Relaxed point defects in Zr3GaO (Cmcm)

Each is one defect in a periodic cell, named by the atoms that it adds and removes. Nearby atoms may have rearranged, and its site needn't be the most stable one. Unless it was free, the lattice is the bulk crystal's, which may come from another functional.

One interstitial Se atom (Ga14O14SeZr42), relaxed in r2SCAN with the lattice free:
71
Lattice="0 0 8.6563 12.4507 5.5136 0 24.8001 22.2726 0" pbc="T T T"
O 8.903 5.522 0.029
O 12.412 5.583 0.04
O 18.139 10.871 0.047
O 14.002 11.158 0.002
O 23.07 16.612 0.002
O 19.506 16.663 0.031
O 28.357 22.319 0.029
Zr 16.09 9.731 0.302
Zr 17.67 15.253 0.44
Zr 7.279 3.971 0.521
Zr 12.37 9.631 0.487
Zr 21.205 15.165 0.461
Zr 26.568 20.873 0.456
Zr 35.549 26.327 0.471
Ga 5.313 2.777 2.171
Zr 8.875 6.199 2.171
Zr 12.455 6.311 2.171
Ga 10.561 8.344 2.171
Ga 14.331 8.425 2.171
Zr 17.707 11.626 2.171
Zr 14.206 11.677 2.171
Ga 19.425 13.797 2.171
Ga 15.911 13.923 2.171
Zr 23.084 17.19 2.171
Zr 19.488 17.365 2.171
Ga 24.834 19.381 2.171
Zr 28.363 22.945 2.171
Ga 33.867 24.866 2.171
Zr 7.279 3.971 3.821
Zr 12.37 9.631 3.855
Zr 21.205 15.165 3.881
Zr 17.67 15.253 3.902
Zr 26.568 20.873 3.886
Zr 35.549 26.327 3.871
Zr 16.09 9.731 4.04
O 8.903 5.522 4.313
O 12.412 5.583 4.302
O 18.139 10.871 4.295
O 14.002 11.158 4.34
O 23.07 16.612 4.34
O 19.506 16.663 4.31
O 28.357 22.319 4.313
Zr 10.584 7.001 4.723
Zr 15.599 12.869 4.732
Zr 21.381 18.068 4.723
Zr 1.759 1.546 4.769
Zr 19.479 12.533 4.785
Zr 24.775 18.173 4.796
Zr 30.209 23.709 4.778
Ga 3.596 2.671 6.499
Zr 5.891 4.553 6.499
Zr 8.941 4.918 6.499
Ga 12.279 8.17 6.499
Zr 13.769 10.329 6.499
Se 16.122 11.069 6.499
Ga 21.258 13.854 6.499
Ga 17.661 13.955 6.499
Zr 23.055 15.944 6.499
Zr 19.512 16.066 6.499
Ga 23.048 19.551 6.499
Ga 26.397 19.699 6.499
Zr 28.353 21.678 6.499
Zr 24.741 21.821 6.499
Ga 32.214 24.759 6.499
Zr 1.759 1.546 8.229
Zr 19.479 12.533 8.214
Zr 24.775 18.173 8.202
Zr 30.209 23.709 8.22
Zr 10.584 7.001 8.275
Zr 15.599 12.869 8.266
Zr 21.381 18.068 8.275
